Relaxed structures from a DFT study of Mo at the (11-24)[1-100] symmetric tilt grain boundary in hcp Ru

They can include metastable forms and reference structures, such as a clean host or a free molecule. Learned potentials proposed many of the starting structures, and made any amorphous part.

A bicrystal and its third vector (MoRu119), relaxed in r2SCAN:
120
Lattice="4.6836 -6.8859 -0.0046 4.6836 6.8859 -0.0027 -0.02 0.0036 25.7759" pbc="T T T"
Ru 4.291 -2.732 0.003
Ru 2.738 0.712 0.001
Ru 7.42 0.711 0
Ru 4.292 4.154 0
Ru 5.077 -5.182 1.158
Ru 1.954 -1.743 1.165
Ru 6.637 -1.74 1.157
Ru 5.078 1.704 1.162
Ru 4.278 -0.72 1.782
Ru 2.752 2.722 1.777
Ru 7.436 2.723 1.78
Ru 4.279 6.166 1.778
Ru 5.045 -3.056 2.614
Ru 1.985 0.388 2.617
Ru 6.669 0.388 2.616
Ru 5.044 3.832 2.617
Ru 4.257 -5.44 3.565
Ru 2.77 -1.997 3.563
Ru 7.457 -1.996 3.556
Ru 4.259 1.446 3.559
Ru 5.075 -0.935 4.336
Ru 1.957 2.509 4.336
Ru 6.64 2.506 4.342
Ru 5.075 5.954 4.334
Ru 4.305 -3.317 5.194
Ru 2.726 0.126 5.188
Ru 7.406 0.122 5.193
Ru 4.305 3.569 5.191
Ru 5.08 -5.691 6.003
Ru 1.947 -2.246 6.009
Ru 6.629 -2.248 6.002
Ru 5.082 1.197 6.008
Ru 4.295 -1.196 6.879
Ru 2.735 2.246 6.883
Ru 7.421 2.246 6.873
Ru 4.293 5.69 6.874
Ru 5.072 -3.568 7.698
Ru 1.959 -0.13 7.694
Ru 6.644 -0.139 7.705
Ru 5.067 3.312 7.7
Ru 4.297 -5.952 8.546
Ru 4.302 0.94 8.54
Ru 2.735 -2.514 8.551
Ru 7.41 -2.517 8.552
Ru 5.114 -1.45 9.327
Ru 1.91 1.991 9.337
Ru 6.6 2.001 9.318
Ru 5.11 5.438 9.319
Ru 2.694 -0.397 10.247
Ru 4.336 -3.831 10.27
Ru 7.387 -0.386 10.26
Ru 4.324 3.054 10.265
Ru 5.088 -6.164 11.103
Ru 1.931 -2.728 11.108
Ru 5.095 0.708 11.103
Mo 6.641 -2.756 11.269
Ru 4.266 -1.686 11.734
Ru 2.746 1.692 11.727
Ru 7.408 1.745 11.722
Ru 4.324 5.202 11.72
Ru 5.043 -4.175 12.883
Ru 1.927 -0.714 12.9
Ru 6.603 -0.673 12.895
Ru 5.05 2.735 12.875
Ru 4.255 -1.708 14.057
Ru 2.691 1.743 14.054
Ru 7.373 1.752 14.052
Ru 4.248 5.179 14.051
Ru 6.58 -2.721 14.649
Ru 5.055 -6.173 14.671
Ru 1.894 -2.718 14.677
Ru 5.052 0.723 14.676
Ru 4.288 -3.831 15.511
Ru 2.665 -0.383 15.509
Ru 7.347 -0.382 15.506
Ru 4.284 3.057 15.51
Ru 5.074 -1.442 16.445
Ru 5.073 5.442 16.448
Ru 1.875 2.002 16.453
Ru 6.558 2 16.453
Ru 4.255 -5.951 17.23
Ru 2.693 -2.508 17.23
Ru 7.375 -2.508 17.222
Ru 4.254 0.934 17.228
Ru 5.026 -3.566 18.077
Ru 1.92 -0.123 18.084
Ru 6.604 -0.123 18.077
Ru 5.025 3.32 18.081
Ru 4.249 -1.192 18.9
Ru 2.697 2.25 18.898
Ru 7.381 2.25 18.899
Ru 4.249 5.693 18.897
Ru 5.039 -5.685 19.764
Ru 1.907 -2.242 19.772
Ru 6.59 -2.241 19.765
Ru 5.04 1.201 19.769
Ru 4.263 -3.311 20.589
Ru 2.684 0.131 20.585
Ru 7.368 0.131 20.587
Ru 4.262 3.574 20.585
Ru 5.033 -0.927 21.436
Ru 1.913 2.516 21.441
Ru 6.597 2.516 21.441
Ru 5.033 5.96 21.44
Ru 4.215 -5.434 22.218
Ru 2.731 -1.992 22.219
Ru 7.415 -1.992 22.211
Ru 4.215 1.451 22.216
Ru 5.003 -3.05 23.155
Ru 1.943 0.394 23.159
Ru 6.627 0.395 23.159
Ru 5.004 3.837 23.16
Ru 4.236 -0.714 23.998
Ru 2.711 2.729 23.996
Ru 7.394 2.73 23.997
Ru 4.236 6.172 23.995
Ru 5.036 -5.176 24.61
Ru 1.91 -1.731 24.617
Ru 6.594 -1.732 24.609
Ru 5.036 1.71 24.614
